Relaxed structures from a DFT study of SiH4 adsorbed on a free sheet of graphene

They can include metastable forms and reference structures, such as a clean host or a free molecule. Learned potentials proposed many of the starting structures, and made any amorphous part.

A slab (C50H4Si), relaxed in r2SCAN+rVV10 with the first atom held:
55
Lattice="12.2736 0 0 -6.1368 10.6293 0 0 0 17" pbc="T T F"
C 0 0 5.001
C 2.455 0 5.019
C 4.909 0 5.03
C 7.364 0 5.028
C 9.819 0 5.011
C 0 1.417 4.998
C 2.455 1.417 5.018
C 4.91 1.417 5.03
C 7.364 1.417 5.026
C 9.819 1.417 5.005
C -1.227 2.126 4.998
C 1.227 2.126 5.009
C 3.682 2.126 5.026
C 6.137 2.126 5.03
C 8.591 2.126 5.017
C -1.227 3.543 5.007
C 1.227 3.543 5.016
C 3.682 3.543 5.028
C 6.137 3.543 5.031
C 8.592 3.543 5.021
C -2.455 4.252 5.017
C 0 4.252 5.015
C 2.455 4.252 5.026
C 4.909 4.252 5.032
C 7.364 4.252 5.028
C -2.455 5.669 5.025
C 0 5.669 5.025
C 2.455 5.669 5.03
C 4.909 5.669 5.031
C 7.364 5.669 5.029
C -3.682 6.378 5.029
C -1.227 6.378 5.028
C 1.227 6.378 5.03
C 3.682 6.378 5.03
C 6.137 6.378 5.029
C -3.682 7.795 5.027
C -1.227 7.795 5.031
C 1.227 7.795 5.032
C 3.682 7.795 5.027
C 6.137 7.795 5.024
C -4.91 8.503 5.021
C -2.455 8.503 5.029
C 0 8.503 5.032
C 2.455 8.503 5.028
C 4.909 8.504 5.02
C -4.909 9.921 5.013
C -2.455 9.921 5.027
C 0 9.921 5.032
C 2.455 9.921 5.023
C 4.909 9.921 5.009
H 11.078 0.729 7.933
H -0.001 2.837 7.927
H 9.849 2.818 7.943
Si -1.204 2.127 8.425
H -1.194 2.126 9.907

A slab (C50H4Si), relaxed in r2SCAN+rVV10 with the first atom held:
55
Lattice="12.2736 0 0 -6.1368 10.6293 0 0 0 17" pbc="T T F"
C 0 0 5.001
C 2.455 0 5.009
C 4.91 0 5.008
C 7.364 0 4.999
C 9.819 0 4.99
C 0 1.417 4.998
C 2.455 1.417 5.008
C 4.91 1.417 5.007
C 7.364 1.417 4.997
C 9.819 1.417 4.986
C -1.227 2.126 4.99
C 1.227 2.126 5.004
C 3.682 2.126 5.009
C 6.137 2.126 5.004
C 8.591 2.126 4.99
C -1.227 3.543 4.997
C 1.228 3.543 5.006
C 3.682 3.543 5.009
C 6.137 3.543 5.005
C 8.592 3.543 4.997
C -2.455 4.252 4.999
C 0 4.252 5.004
C 2.455 4.252 5.008
C 4.91 4.252 5.008
C 7.364 4.252 5.004
C -2.454 5.669 5.006
C 0 5.669 5.007
C 2.455 5.669 5.009
C 4.91 5.669 5.009
C 7.364 5.669 5.008
C -3.682 6.377 5.008
C -1.227 6.377 5.008
C 1.228 6.378 5.008
C 3.682 6.378 5.009
C 6.137 6.378 5.009
C -3.682 7.795 5.01
C -1.227 7.795 5.009
C 1.228 7.795 5.007
C 3.682 7.795 5.006
C 6.137 7.795 5.008
C -4.909 8.503 5.009
C -2.455 8.503 5.01
C 0 8.503 5.008
C 2.455 8.503 5.004
C 4.91 8.503 5.004
C -4.909 9.921 5.007
C -2.454 9.921 5.01
C 0 9.921 5.006
C 2.455 9.921 4.997
C 4.91 9.921 4.998
H 8.624 0.727 7.926
H 11.048 0.724 7.927
H 9.839 2.824 7.926
Si 9.837 1.425 8.417
H 9.837 1.425 9.899

A slab (C50H4Si), relaxed in r2SCAN+rVV10 with the first atom held:
55
Lattice="12.2736 0 0 -6.1368 10.6293 0 0 0 17" pbc="T T F"
C 0 0 5.001
C 2.455 0 4.996
C 4.909 0 5.001
C 7.364 0 5.005
C 9.819 0 5.005
C 0 1.417 4.992
C 2.455 1.417 4.989
C 4.909 1.417 5
C 7.364 1.417 5.005
C 9.819 1.417 5.003
C -1.227 2.126 4.997
C 1.227 2.126 4.985
C 3.682 2.126 4.993
C 6.137 2.126 5.003
C 8.592 2.126 5.004
C -1.227 3.543 4.997
C 1.227 3.543 4.987
C 3.682 3.543 4.995
C 6.137 3.543 5.003
C 8.592 3.543 5.004
C -2.455 4.252 5.002
C 0 4.252 4.994
C 2.455 4.252 4.993
C 4.909 4.252 5.001
C 7.364 4.252 5.005
C -2.455 5.669 5.004
C 0 5.669 4.999
C 2.455 5.669 4.999
C 4.909 5.669 5.004
C 7.364 5.669 5.006
C -3.682 6.378 5.006
C -1.227 6.377 5.003
C 1.227 6.377 5.001
C 3.682 6.377 5.004
C 6.137 6.378 5.006
C -3.682 7.795 5.006
C -1.227 7.795 5.004
C 1.227 7.795 5.004
C 3.682 7.795 5.006
C 6.137 7.795 5.007
C -4.909 8.504 5.006
C -2.455 8.503 5.004
C 0 8.503 5.004
C 2.455 8.503 5.006
C 4.909 8.503 5.008
C -4.909 9.921 5.001
C -2.455 9.921 5.001
C 0 9.921 5.004
C 2.455 9.921 5.006
C 4.91 9.921 5.006
H 1.226 0.723 7.934
H 0.014 2.821 7.928
H 2.437 2.822 7.928
Si 1.225 2.124 8.421
H 1.225 2.128 9.903
